Relaxed structures from a DFT study of interstitial Hf in HfO2 (P21/c)

They can include metastable forms and reference structures, such as a clean host or a free molecule. Learned potentials proposed many of the starting structures, and made any amorphous part.

A periodic cell (Hf49O96, charge +4), relaxed in r2SCAN:
145
Lattice="-4.2421 10.3633 -5.2226 4.2421 10.3633 5.2226 11.0983 -5.1817 -5.2226" pbc="T T T"
Hf 7.763 7.537 -8.944
O 6.245 6.38 -7.933
O 6.642 3.855 -7.744
O 6.855 8.922 -7.378
O 3.366 6.868 -7.055
O 8.482 1.746 -7.029
O 8.598 6.854 -7.014
Hf 5.043 2.774 -6.762
Hf 0.009 7.995 -6.754
Hf 4.99 7.957 -6.755
Hf 7.296 0.243 -6.335
Hf 7.253 5.196 -6.346
Hf 2.166 5.379 -6.306
Hf 2.201 10.565 -6.338
Hf 7.266 10.772 -6.332
O 9.031 -0.83 -6.064
O 9.099 9.474 -6.065
O 3.928 4.324 -6.03
O 9.016 4.313 -6.024
O -1.164 9.514 -6.045
O 3.965 9.495 -6.008
Hf 7.922 7.99 -5.534
O 10.845 6.556 -5.363
O 0.663 11.685 -5.357
O 10.865 -3.836 -5.322
O 5.726 1.345 -5.341
O 10.843 1.353 -5.337
O 0.635 6.518 -5.333
O 5.875 6.618 -5.325
O 5.725 11.724 -5.333
O 10.852 11.698 -5.321
O 6.224 3.865 -5.114
O 1.152 9.02 -5.126
O 6.287 9.055 -4.93
O 8.079 6.201 -4.466
O 8.084 11.255 -4.453
O 8.031 0.887 -4.44
O 2.957 6.064 -4.414
O -2.15 11.238 -4.402
O 2.948 11.191 -4.418
Hf 9.714 -0.164 -4.202
Hf -0.432 10.135 -4.167
Hf 9.762 15.321 -4.153
Hf 4.589 4.9 -4.127
Hf 9.781 4.974 -4.136
Hf 4.621 10.146 -4.085
Hf 9.843 10.22 -4.128
Hf 1.845 12.73 -3.752
Hf 6.85 2.378 -3.683
Hf 11.996 2.4 -3.725
Hf 1.752 7.554 -3.7
Hf 12.004 7.567 -3.71
Hf 6.858 12.75 -3.691
Hf 12.018 12.746 -3.711
O 8.561 8.574 -3.588
O 8.682 -1.734 -3.417
O 3.471 3.432 -3.423
O 8.557 3.518 -3.414
O -1.621 8.65 -3.431
O 3.511 8.599 -3.379
O -1.576 13.805 -3.398
O 3.552 13.764 -3.448
O 8.576 13.821 -3.428
Hf 6.599 7.498 -3.264
O 0.247 11.629 -2.77
O 5.299 1.236 -2.732
O 10.415 1.212 -2.734
O 0.181 6.436 -2.726
O 10.402 6.442 -2.734
O 5.305 11.579 -2.702
O 10.415 11.623 -2.722
O 5.318 16.802 -2.731
O 5.167 6.327 -2.598
O 0.813 14.338 -2.563
O 5.841 -1.264 -2.526
O 0.672 3.913 -2.467
O 5.79 3.89 -2.496
O 10.896 3.916 -2.518
O 0.688 9.121 -2.511
O 10.861 9.122 -2.538
O 5.804 14.277 -2.489
O 5.733 9.061 -2.363
O 2.489 1.726 -1.794
O 7.628 1.708 -1.819
O 12.733 1.765 -1.814
O 2.428 6.928 -1.752
O 12.697 6.941 -1.794
O 2.475 12.124 -1.786
O 7.595 12.074 -1.808
O 2.509 17.326 -1.774
O 7.609 6.854 -1.714
Hf -0.565 13.167 -1.673
Hf -0.907 2.798 -1.512
Hf 4.204 2.779 -1.515
Hf 9.304 2.849 -1.53
Hf -0.878 7.984 -1.544
Hf 9.383 7.975 -1.52
Hf 4.222 13.166 -1.504
Hf 4.096 7.986 -1.394
Hf 1.334 0.213 -1.076
Hf 1.307 5.375 -1.071
Hf 11.562 5.39 -1.098
Hf 1.33 10.575 -1.081
Hf 1.384 15.803 -1.085
Hf 6.389 5.297 -0.979
Hf 6.429 10.586 -1.031
O 8.165 9.478 -0.866
O 3.05 4.326 -0.809
O 8.141 4.302 -0.781
O 13.289 4.335 -0.837
O 3.032 9.542 -0.787
O 3.091 14.711 -0.833
O 4.855 6.52 -0.056
O 9.977 6.529 -0.118
O 4.852 11.706 -0.082
O 5.346 3.824 0.109
O 10.475 3.861 0.103
O 10.492 9.025 0.077
O 0.231 9.053 0.103
O 0.289 14.233 0.063
O 5.375 14.211 0.131
O 0.252 19.396 0.114
O 0.224 3.862 0.198
O 5.328 9.038 0.167
O 2.046 6.035 0.833
O 12.301 6.056 0.794
O 2.031 11.214 0.833
O 7.18 11.221 0.818
O 2.072 16.403 0.819
O 7.151 5.995 0.873
Hf 3.771 4.997 1.087
Hf 8.914 4.969 1.107
Hf 8.907 10.14 1.071
Hf 3.781 10.17 1.133
Hf 3.795 15.326 1.1
Hf 6.011 7.569 1.546
Hf 11.117 7.55 1.493
Hf 5.973 12.727 1.54
O 2.628 8.621 1.78
O 7.757 8.623 1.778
O 2.622 13.808 1.789
O 4.43 6.444 2.532
O 4.413 11.623 2.527
O 4.929 9.117 2.743
Hf 3.385 8.004 3.698

A periodic cell (Hf49O96, charge +3, net moment 1 μB), relaxed in r2SCAN:
145
Lattice="-4.2421 10.3633 -5.2226 4.2421 10.3633 5.2226 11.0983 -5.1817 -5.2226" pbc="T T T"
Hf 7.717 7.576 -8.924
O 6.213 6.431 -7.908
O 6.67 3.926 -7.723
O 6.677 9.11 -7.713
O 8.505 1.72 -7.02
O 3.362 6.921 -7.01
O 8.52 6.969 -6.887
Hf 0.001 7.996 -6.76
Hf 5.072 2.805 -6.735
Hf 5.083 7.982 -6.735
Hf 7.318 0.224 -6.295
Hf 7.256 5.34 -6.314
Hf 2.19 5.403 -6.318
Hf 2.202 10.563 -6.347
Hf 7.301 10.587 -6.305
O 3.948 9.512 -6.051
O 9.022 -0.878 -6.016
O 3.912 4.327 -6.037
O 9.006 4.288 -6.009
O 8.995 9.422 -5.989
O -1.195 9.505 -6.042
O 10.825 6.428 -5.463
O 0.65 11.692 -5.384
O 10.837 -3.842 -5.302
O 5.732 1.331 -5.335
O 10.849 1.311 -5.33
O 0.609 6.515 -5.35
O 5.7 6.5 -5.288
O 5.739 11.686 -5.325
O 10.855 11.684 -5.332
O 6.23 3.847 -5.125
O 1.131 9.021 -5.136
O 6.24 8.996 -5.084
Hf 9.194 7.596 -4.937
O 8.038 0.849 -4.388
O 2.899 6.019 -4.39
O 7.992 6.058 -4.395
O -2.183 11.235 -4.358
O 2.95 11.195 -4.434
O 8.058 11.272 -4.422
Hf -0.443 10.137 -4.181
Hf 9.766 -0.209 -4.125
Hf 9.815 4.798 -4.127
Hf 4.61 4.93 -4.138
Hf 4.653 10.154 -4.14
Hf 9.803 10.334 -4.099
Hf 9.787 15.311 -4.108
Hf 1.862 12.744 -3.806
Hf 12.02 2.337 -3.696
Hf 6.847 2.363 -3.7
Hf 1.761 7.56 -3.714
Hf 12.082 7.573 -3.695
Hf 6.857 12.753 -3.676
Hf 12.032 12.762 -3.688
Hf 6.596 7.56 -3.557
O 3.551 13.798 -3.466
O -1.625 13.865 -3.533
O 8.62 -1.752 -3.424
O 3.479 3.406 -3.449
O 8.592 3.42 -3.415
O -1.609 8.639 -3.422
O 3.502 8.611 -3.433
O 8.478 8.741 -3.412
O 8.594 13.818 -3.407
O 10.232 6.623 -3.031
O 0.269 11.627 -2.842
O 5.31 16.814 -2.751
O 5.298 1.249 -2.74
O 10.424 1.273 -2.712
O 0.183 6.441 -2.733
O 5.192 6.397 -2.667
O 5.3 11.607 -2.711
O 10.434 11.69 -2.7
O 0.823 14.399 -2.621
O 5.808 -1.258 -2.52
O 0.667 3.921 -2.491
O 5.798 3.923 -2.532
O 10.906 3.98 -2.493
O 0.683 9.125 -2.516
O 5.743 9.097 -2.457
O 10.852 9.167 -2.505
O 5.799 14.297 -2.492
Hf -0.651 13.197 -1.915
O 2.472 1.743 -1.775
O 7.599 1.742 -1.784
O 12.753 1.692 -1.806
O 7.572 6.923 -1.818
O 12.652 6.912 -1.806
O 2.443 6.954 -1.779
O 2.49 12.115 -1.838
O 7.606 12.084 -1.786
O 2.506 17.282 -1.798
Hf -0.891 2.812 -1.496
Hf 4.218 2.798 -1.544
Hf 9.328 2.79 -1.505
Hf -0.873 7.97 -1.531
Hf 4.151 7.994 -1.476
Hf 9.325 8.016 -1.508
Hf 4.227 13.173 -1.521
Hf 1.321 0.223 -1.07
Hf 1.318 5.392 -1.105
Hf 6.451 5.372 -1.087
Hf 1.36 10.576 -1.134
Hf 6.421 10.592 -1.059
Hf 1.369 15.805 -1.103
Hf 11.601 5.355 -1.027
O 3.081 4.371 -0.876
O 8.178 4.33 -0.832
O 13.289 4.302 -0.78
O 3.042 9.523 -0.8
O 8.137 9.493 -0.81
O 3.025 14.661 -0.806
O 10 6.508 -0.188
O 4.88 6.535 -0.107
O 4.842 11.707 -0.097
O 0.249 3.835 0.115
O 5.375 3.843 0.053
O 10.479 3.838 0.114
O 0.261 8.986 0.109
O 5.333 9.038 0.134
O 10.46 9.022 0.105
O 0.104 14.096 0.102
O 5.349 14.21 0.114
O 0.254 19.384 0.12
O 7.176 6.039 0.81
O 12.294 6.022 0.839
O 2.085 6.061 0.785
O 2.05 11.238 0.786
O 7.15 11.213 0.827
O 2.05 16.394 0.81
Hf 3.834 5.043 1
Hf 8.914 4.986 1.074
Hf 8.892 10.15 1.083
Hf 3.79 10.158 1.113
Hf 3.807 15.343 1.083
Hf 6.016 7.578 1.519
Hf 11.13 7.567 1.515
Hf 5.979 12.734 1.533
O 7.734 8.634 1.798
O 2.601 8.659 1.819
O 2.616 13.851 1.832
O 4.426 6.475 2.496
O 4.394 11.625 2.525
O 4.929 9.125 2.734
Hf 3.371 7.989 3.688

A periodic cell (Hf49O96, charge +2), relaxed in r2SCAN:
145
Lattice="-4.2421 10.3633 -5.2226 4.2421 10.3633 5.2226 11.0983 -5.1817 -5.2226" pbc="T T T"
Hf 7.744 7.507 -8.942
O 6.191 6.384 -7.949
O 6.647 3.864 -7.748
O 6.884 8.898 -7.434
O 8.616 6.683 -7.103
O 8.493 1.716 -7.042
O 3.376 6.892 -7.039
Hf 5.059 2.788 -6.75
Hf -0.003 7.986 -6.754
Hf 5.044 7.973 -6.74
Hf 7.295 0.229 -6.333
Hf 7.291 5.231 -6.345
Hf 2.187 5.394 -6.304
Hf 2.2 10.565 -6.322
Hf 7.295 10.706 -6.29
O 9.029 -0.846 -6.057
O -1.169 9.506 -6.054
O 9.121 9.603 -6.064
O 9.015 4.234 -5.984
O 3.937 4.341 -6.036
O 3.939 9.484 -6.006
Hf 8.008 7.905 -5.493
O 10.809 6.544 -5.352
O 0.652 11.69 -5.356
O 10.861 -3.844 -5.334
O 5.73 1.334 -5.339
O 10.848 1.341 -5.332
O 0.634 6.517 -5.335
O 5.89 6.613 -5.328
O 5.724 11.746 -5.313
O 10.856 11.712 -5.313
O 6.222 3.841 -5.107
O 1.137 9.019 -5.118
O 6.282 9.115 -5.015
O 8.041 0.876 -4.439
O 2.957 6.062 -4.412
O 8.079 6.092 -4.41
O -2.147 11.233 -4.446
O 2.946 11.206 -4.414
O 8.06 11.249 -4.392
Hf 9.733 -0.177 -4.188
Hf -0.439 10.137 -4.16
Hf 4.629 4.925 -4.121
Hf 9.784 4.94 -4.125
Hf 4.646 10.15 -4.103
Hf 9.82 10.215 -4.13
Hf 9.761 15.318 -4.147
Hf 6.86 2.37 -3.686
Hf 11.998 2.382 -3.702
Hf 1.76 7.555 -3.695
Hf 11.984 7.57 -3.711
Hf 1.819 12.734 -3.733
Hf 12.011 12.743 -3.708
Hf 6.851 12.761 -3.684
O 8.589 8.562 -3.549
O 8.679 -1.724 -3.407
O 3.484 3.444 -3.429
O 8.578 3.468 -3.401
Hf 6.644 7.536 -3.371
O 3.495 8.615 -3.389
O -1.626 8.651 -3.425
O -1.611 13.793 -3.435
O 3.535 13.779 -3.439
O 8.578 13.824 -3.423
O 0.247 11.617 -2.768
O 5.3 1.239 -2.731
O 10.426 1.182 -2.717
O 0.189 6.426 -2.728
O 10.405 6.432 -2.72
O 5.298 11.61 -2.701
O 10.414 11.628 -2.717
O 5.321 16.808 -2.728
O 5.163 6.334 -2.615
O 0.772 14.335 -2.562
O 5.826 -1.261 -2.516
O 0.676 3.913 -2.474
O 5.805 3.889 -2.494
O 10.899 3.907 -2.501
O 0.682 9.113 -2.503
O 10.871 9.115 -2.523
O 5.799 14.295 -2.486
O 5.727 9.114 -2.403
O 2.496 1.731 -1.806
O 7.626 1.701 -1.808
O 12.715 1.792 -1.787
O 2.44 6.931 -1.752
O 12.704 6.935 -1.796
O 2.485 12.116 -1.784
O 7.587 12.106 -1.781
O 2.5 17.306 -1.778
O 7.588 6.889 -1.686
Hf -0.708 13.162 -1.685
Hf -0.906 2.799 -1.519
Hf 4.216 2.788 -1.52
Hf 9.313 2.831 -1.512
Hf -0.874 7.974 -1.536
Hf 9.353 7.967 -1.516
Hf 4.22 13.171 -1.509
Hf 4.136 7.989 -1.433
Hf 1.335 0.214 -1.092
Hf 1.316 5.377 -1.072
Hf 11.555 5.397 -1.093
Hf 1.319 10.583 -1.083
Hf 1.347 15.779 -1.086
Hf 6.398 5.335 -1.012
Hf 6.427 10.593 -1.048
O 8.171 9.505 -0.864
O 3.054 4.327 -0.814
O 8.147 4.307 -0.788
O 13.287 4.343 -0.835
O 3.03 9.534 -0.796
O 3.074 14.706 -0.83
O 4.849 6.52 -0.056
O 9.973 6.53 -0.108
O 4.853 11.708 -0.087
O 5.349 3.83 0.104
O 10.477 3.875 0.114
O 0.254 9.037 0.111
O 10.486 9.023 0.093
O 0.275 14.223 0.086
O 5.373 14.215 0.126
O 0.253 19.4 0.109
O 0.224 3.851 0.177
O 5.334 9.035 0.15
O 2.048 6.027 0.839
O 12.297 6.061 0.799
O 2.028 11.221 0.825
O 7.175 11.217 0.824
O 2.072 16.404 0.813
O 7.145 5.994 0.873
Hf 3.782 4.986 1.091
Hf 8.906 4.974 1.106
Hf 8.905 10.141 1.075
Hf 3.776 10.164 1.114
Hf 3.789 15.326 1.092
Hf 6.003 7.562 1.543
Hf 11.126 7.558 1.511
Hf 5.986 12.734 1.534
O 2.625 8.623 1.782
O 7.751 8.616 1.773
O 2.618 13.808 1.789
O 4.419 6.447 2.531
O 4.418 11.622 2.513
O 4.926 9.115 2.73
Hf 3.372 8.003 3.701

A periodic cell (Hf49O96, charge +4), relaxed in HSEsol:
145
Lattice="-4.2175 10.3054 -5.1754 4.2175 10.3054 5.1754 11.0328 -5.1527 -5.1754" pbc="T T T"
Hf 7.718 7.494 -8.864
O 6.211 6.346 -7.849
O 6.599 3.837 -7.683
O 6.821 8.868 -7.314
O 8.424 1.748 -6.957
O 3.339 6.844 -6.981
O 8.554 6.814 -6.954
Hf 5.016 2.758 -6.702
Hf 0.01 7.947 -6.696
Hf 4.964 7.912 -6.691
Hf 7.251 0.238 -6.276
Hf 7.212 5.167 -6.287
Hf 2.188 10.503 -6.279
Hf 7.223 10.709 -6.27
Hf 2.154 5.348 -6.246
O 8.984 -0.814 -6.017
O 3.915 4.315 -5.984
O 8.97 4.297 -5.975
O 9.044 9.423 -6.013
O -1.148 9.474 -6.002
O 3.952 9.456 -5.962
Hf 7.876 7.942 -5.49
O 10.802 -3.816 -5.265
O 5.694 1.337 -5.286
O 10.78 1.345 -5.28
O 0.633 6.481 -5.276
O 10.779 6.521 -5.309
O 5.85 6.584 -5.265
O 0.661 11.62 -5.302
O 10.788 11.632 -5.269
O 5.692 11.657 -5.275
O 6.184 3.84 -5.074
O 1.144 8.967 -5.088
O 6.249 9.002 -4.894
O 7.976 0.869 -4.391
O 2.931 6.016 -4.365
O 8.03 6.165 -4.427
O 2.919 11.112 -4.366
O -2.144 11.162 -4.357
O 8.03 11.182 -4.406
Hf 9.659 -0.161 -4.165
Hf 4.565 4.875 -4.088
Hf 9.726 4.948 -4.102
Hf -0.426 10.079 -4.133
Hf 9.783 10.163 -4.093
Hf 9.707 15.237 -4.117
Hf 4.596 10.091 -4.046
Hf 11.924 2.388 -3.691
Hf 1.741 7.513 -3.664
Hf 11.932 7.527 -3.675
Hf 1.834 12.661 -3.718
Hf 6.814 12.682 -3.654
Hf 11.945 12.675 -3.677
Hf 6.809 2.365 -3.648
O 8.507 8.518 -3.559
O 8.64 -1.735 -3.391
O 3.459 3.4 -3.401
O 8.51 3.492 -3.389
O 3.502 8.533 -3.359
O -1.604 8.589 -3.409
O -1.562 13.717 -3.375
O 3.541 13.673 -3.425
O 8.531 13.733 -3.404
Hf 6.559 7.461 -3.238
O 5.27 1.23 -2.699
O 10.352 1.208 -2.702
O 0.182 6.398 -2.694
O 10.341 6.406 -2.703
O 5.274 11.517 -2.667
O 0.251 11.559 -2.741
O 10.356 11.558 -2.692
O 5.291 16.709 -2.698
O 5.138 6.294 -2.565
O 5.805 -1.254 -2.511
O 0.665 3.892 -2.453
O 5.753 3.872 -2.48
O 10.831 3.895 -2.503
O 0.683 9.069 -2.496
O 10.792 9.07 -2.524
O 5.768 14.2 -2.473
O 0.806 14.26 -2.55
O 5.694 9.018 -2.349
O 2.464 1.732 -1.767
O 7.575 1.711 -1.792
O 12.65 1.765 -1.791
O 12.613 6.916 -1.769
O 7.543 12.019 -1.782
O 2.445 12.077 -1.757
O 7.558 6.824 -1.69
O 2.402 6.906 -1.724
Hf -0.559 13.091 -1.661
O 2.484 17.244 -1.747
Hf -0.901 2.78 -1.499
Hf 4.181 2.761 -1.504
Hf 9.251 2.832 -1.517
Hf -0.872 7.937 -1.533
Hf 9.325 7.928 -1.507
Hf 4.198 13.091 -1.491
Hf 4.073 7.942 -1.382
Hf 1.326 0.208 -1.066
Hf 1.298 5.344 -1.06
Hf 11.492 5.359 -1.086
Hf 1.32 10.514 -1.071
Hf 1.375 15.713 -1.076
Hf 6.352 5.269 -0.969
Hf 6.388 10.526 -1.018
O 8.121 9.435 -0.864
O 3.041 4.316 -0.812
O 8.1 4.291 -0.78
O 13.218 4.322 -0.838
O 3.027 9.509 -0.794
O 3.082 14.644 -0.834
O 9.92 6.493 -0.109
O 4.824 11.641 -0.072
O 4.829 6.485 -0.048
O 5.31 3.8 0.101
O 10.411 3.838 0.094
O 0.228 9 0.093
O 10.428 8.974 0.069
O 5.341 14.13 0.122
O 0.283 14.153 0.055
O 0.249 19.286 0.106
O 0.219 3.837 0.186
O 5.294 8.987 0.158
O 2.023 5.986 0.835
O 12.222 6.012 0.795
O 2.007 11.135 0.836
O 7.13 11.147 0.823
O 2.049 16.296 0.821
O 7.1 5.948 0.876
Hf 8.863 4.944 1.096
Hf 3.751 4.97 1.074
Hf 3.758 10.116 1.121
Hf 8.856 10.085 1.06
Hf 3.774 15.243 1.088
Hf 5.975 7.529 1.534
Hf 11.052 7.511 1.482
Hf 5.937 12.658 1.53
O 2.622 8.558 1.751
O 7.72 8.56 1.753
O 2.615 13.717 1.765
O 4.406 6.406 2.515
O 4.388 11.557 2.513
O 4.898 9.067 2.71
Hf 3.366 7.957 3.662

A periodic cell (Hf49O96, charge +3, net moment 1 μB), relaxed in HSEsol:
145
Lattice="-4.2175 10.3054 -5.1754 4.2175 10.3054 5.1754 11.0328 -5.1527 -5.1754" pbc="T T T"
Hf 7.674 7.535 -8.842
O 6.182 6.395 -7.828
O 6.629 3.904 -7.659
O 6.638 9.058 -7.65
O 8.448 1.722 -6.949
O 3.335 6.895 -6.939
O 8.474 6.938 -6.82
Hf 5.043 2.789 -6.675
Hf 0.002 7.948 -6.701
Hf 5.055 7.935 -6.676
Hf 7.214 5.311 -6.254
Hf 2.176 5.371 -6.259
Hf 2.189 10.501 -6.288
Hf 7.273 0.221 -6.237
Hf 7.255 10.525 -6.246
O 8.975 -0.862 -5.97
O 3.899 4.316 -5.992
O 8.96 4.276 -5.961
O -1.18 9.464 -5.999
O 3.937 9.474 -6.006
O 8.946 9.367 -5.936
O 10.762 6.401 -5.408
O 5.7 1.326 -5.279
O 10.787 1.307 -5.274
O 0.608 6.48 -5.294
O 0.648 11.627 -5.328
O 5.707 11.621 -5.268
O 10.794 11.621 -5.277
O 10.775 -3.819 -5.247
O 5.67 6.464 -5.232
O 6.193 3.826 -5.084
O 1.123 8.969 -5.099
O 6.205 8.944 -5.043
Hf 9.137 7.554 -4.883
O 2.922 11.114 -4.382
O 8.005 11.199 -4.378
O 7.983 0.833 -4.341
O 2.874 5.971 -4.341
O 7.942 6.021 -4.348
O -2.176 11.16 -4.313
Hf 9.709 -0.207 -4.09
Hf 9.756 4.774 -4.094
Hf 4.584 4.905 -4.1
Hf -0.438 10.082 -4.146
Hf 4.627 10.099 -4.102
Hf 9.744 10.274 -4.064
Hf 9.732 15.228 -4.073
Hf 1.85 12.674 -3.771
Hf 11.947 2.326 -3.663
Hf 6.806 2.351 -3.664
Hf 1.749 7.518 -3.679
Hf 12.006 7.533 -3.664
Hf 11.959 12.691 -3.653
Hf 6.816 12.683 -3.641
Hf 6.554 7.52 -3.521
O -1.607 13.775 -3.513
O 8.579 -1.756 -3.402
O 3.468 3.373 -3.428
O 8.55 3.39 -3.391
O 3.495 8.543 -3.414
O -1.592 8.578 -3.401
O 8.419 8.695 -3.374
O 3.541 13.705 -3.446
O 8.552 13.728 -3.385
O 10.165 6.588 -3.001
O 0.271 11.558 -2.811
O 5.27 1.241 -2.706
O 10.364 1.263 -2.679
O 0.183 6.402 -2.701
O 5.27 11.543 -2.679
O 10.376 11.62 -2.667
O 5.281 16.719 -2.718
O 5.163 6.359 -2.633
O 0.816 14.316 -2.607
O 5.772 -1.25 -2.506
O 0.659 3.899 -2.477
O 5.762 3.902 -2.515
O 10.844 3.954 -2.478
O 0.678 9.073 -2.503
O 10.786 9.112 -2.495
O 5.763 14.219 -2.478
O 5.702 9.051 -2.438
Hf -0.646 13.122 -1.892
O 7.546 1.747 -1.757
O 12.674 1.688 -1.785
O 2.418 6.929 -1.754
O 7.521 6.894 -1.792
O 12.568 6.884 -1.785
O 7.554 12.028 -1.763
O 2.465 12.063 -1.812
O 2.483 17.198 -1.772
O 2.449 1.748 -1.75
Hf -0.887 2.793 -1.485
Hf 4.194 2.78 -1.532
Hf 9.275 2.773 -1.492
Hf -0.865 7.923 -1.521
Hf 4.126 7.948 -1.462
Hf 9.267 7.972 -1.493
Hf 4.204 13.098 -1.51
Hf 1.312 0.22 -1.059
Hf 6.411 5.34 -1.074
Hf 1.309 5.36 -1.093
Hf 1.35 10.516 -1.125
Hf 1.357 15.714 -1.093
Hf 11.531 5.324 -1.017
Hf 6.38 10.532 -1.045
O 3.072 4.361 -0.88
O 8.14 4.32 -0.833
O 13.218 4.291 -0.782
O 3.035 9.486 -0.805
O 8.094 9.452 -0.806
O 3.016 14.592 -0.808
O 9.945 6.474 -0.177
O 4.856 6.501 -0.099
O 4.815 11.644 -0.088
O 5.34 3.82 0.046
O 0.245 3.814 0.107
O 10.417 3.815 0.105
O 0.258 8.938 0.097
O 5.298 8.987 0.126
O 10.397 8.972 0.095
O 0.095 14.015 0.087
O 5.317 14.131 0.104
O 0.251 19.276 0.111
O 2.066 6.014 0.784
O 7.126 5.991 0.813
O 12.215 5.977 0.839
O 7.1 11.138 0.831
O 2.026 11.161 0.786
O 2.028 16.287 0.811
Hf 3.812 5.015 0.988
Hf 8.863 4.96 1.063
Hf 3.768 10.104 1.101
Hf 8.84 10.096 1.073
Hf 3.784 15.258 1.071
Hf 5.979 7.537 1.508
Hf 11.064 7.526 1.503
Hf 5.942 12.666 1.521
O 2.593 8.597 1.792
O 7.698 8.571 1.772
O 2.608 13.759 1.805
O 4.403 6.435 2.48
O 4.37 11.558 2.51
O 4.898 9.073 2.702
Hf 3.352 7.943 3.653

A periodic cell (Hf49O96, charge +2), relaxed in HSEsol:
145
Lattice="-4.2175 10.3054 -5.1754 4.2175 10.3054 5.1754 11.0328 -5.1527 -5.1754" pbc="T T T"
Hf 7.702 7.464 -8.861
O 6.159 6.351 -7.866
O 6.606 3.848 -7.686
O 6.851 8.842 -7.36
O 8.435 1.718 -6.97
O 8.581 6.646 -7.046
O 3.348 6.866 -6.968
Hf 5.033 2.773 -6.691
Hf -0.002 7.939 -6.695
Hf 5.014 7.927 -6.677
Hf 7.249 0.226 -6.276
Hf 7.253 5.21 -6.285
Hf 2.186 10.505 -6.264
Hf 2.173 5.362 -6.245
Hf 7.254 10.644 -6.228
O 8.981 -0.83 -6.011
O 3.924 4.331 -5.99
O 3.923 9.444 -5.959
O -1.154 9.465 -6.011
O 9.076 9.543 -6.021
O 8.967 4.22 -5.933
Hf 7.943 7.864 -5.46
O 10.799 -3.825 -5.278
O 5.698 1.327 -5.284
O 10.784 1.335 -5.276
O 0.632 6.481 -5.278
O 10.745 6.511 -5.299
O 5.863 6.583 -5.266
O 0.65 11.625 -5.301
O 10.793 11.644 -5.261
O 5.692 11.678 -5.257
O 6.183 3.82 -5.068
O 1.128 8.967 -5.08
O 6.239 9.059 -4.97
O 7.985 0.86 -4.391
O 2.933 6.017 -4.364
O 8.025 6.062 -4.369
O 2.92 11.13 -4.365
O -2.139 11.158 -4.404
O 8.008 11.175 -4.348
Hf 9.676 -0.173 -4.152
Hf 4.605 4.901 -4.084
Hf 9.726 4.918 -4.091
Hf -0.434 10.082 -4.126
Hf 4.618 10.095 -4.064
Hf 9.76 10.152 -4.096
Hf 9.707 15.235 -4.111
Hf 6.819 2.36 -3.652
Hf 11.925 2.371 -3.668
Hf 1.748 7.514 -3.659
Hf 11.911 7.529 -3.676
Hf 1.809 12.664 -3.699
Hf 11.937 12.673 -3.673
Hf 6.81 12.691 -3.647
O 8.53 8.508 -3.521
O 8.638 -1.726 -3.381
O 3.471 3.415 -3.407
O 8.532 3.443 -3.375
O -1.61 8.591 -3.402
O 3.481 8.554 -3.365
O -1.595 13.708 -3.416
O 3.524 13.689 -3.416
O 8.534 13.735 -3.4
Hf 6.607 7.496 -3.339
O 5.271 1.233 -2.7
O 10.364 1.176 -2.685
O 0.189 6.388 -2.695
O 10.344 6.397 -2.69
O 5.269 11.546 -2.667
O 0.251 11.55 -2.739
O 10.354 11.56 -2.687
O 5.294 16.714 -2.696
O 5.136 6.3 -2.581
O 5.79 -1.252 -2.502
O 0.669 3.892 -2.459
O 5.768 3.872 -2.479
O 10.833 3.887 -2.487
O 0.676 9.063 -2.488
O 10.802 9.063 -2.509
O 5.763 14.216 -2.471
O 0.764 14.253 -2.547
O 5.688 9.066 -2.384
O 2.473 1.734 -1.781
O 7.574 1.704 -1.784
O 12.634 1.789 -1.765
O 12.62 6.908 -1.772
O 7.536 12.05 -1.757
O 2.461 12.063 -1.759
O 2.476 17.223 -1.753
O 2.416 6.905 -1.728
O 7.536 6.861 -1.655
Hf -0.702 13.088 -1.673
Hf -0.899 2.781 -1.506
Hf 4.192 2.772 -1.509
Hf 9.26 2.813 -1.499
Hf -0.869 7.928 -1.524
Hf 9.295 7.921 -1.504
Hf 4.197 13.096 -1.496
Hf 4.112 7.943 -1.42
Hf 1.327 0.209 -1.083
Hf 1.306 5.346 -1.061
Hf 11.486 5.365 -1.081
Hf 1.309 10.523 -1.073
Hf 1.339 15.689 -1.076
Hf 6.36 5.304 -1
Hf 6.387 10.532 -1.036
O 8.129 9.463 -0.861
O 3.043 4.316 -0.817
O 8.106 4.294 -0.787
O 13.216 4.328 -0.835
O 3.021 9.495 -0.797
O 3.064 14.637 -0.831
O 9.918 6.494 -0.1
O 4.826 11.643 -0.077
O 4.823 6.485 -0.048
O 5.313 3.806 0.097
O 10.413 3.85 0.106
O 0.25 8.986 0.102
O 5.3 8.985 0.143
O 10.422 8.971 0.083
O 0.272 14.141 0.076
O 5.339 14.134 0.117
O 0.25 19.289 0.1
O 0.219 3.827 0.169
O 2.027 5.982 0.838
O 12.22 6.016 0.799
O 2.006 11.144 0.827
O 7.126 11.143 0.827
O 2.05 16.299 0.814
O 7.093 5.946 0.877
Hf 8.854 4.948 1.094
Hf 3.761 4.96 1.077
Hf 3.753 10.109 1.103
Hf 8.854 10.086 1.063
Hf 3.767 15.242 1.081
Hf 5.967 7.522 1.531
Hf 11.061 7.518 1.498
Hf 5.95 12.665 1.522
O 7.714 8.554 1.749
O 2.617 8.561 1.757
O 2.61 13.718 1.765
O 4.396 6.409 2.514
O 4.394 11.556 2.499
O 4.894 9.063 2.698
Hf 3.353 7.955 3.666
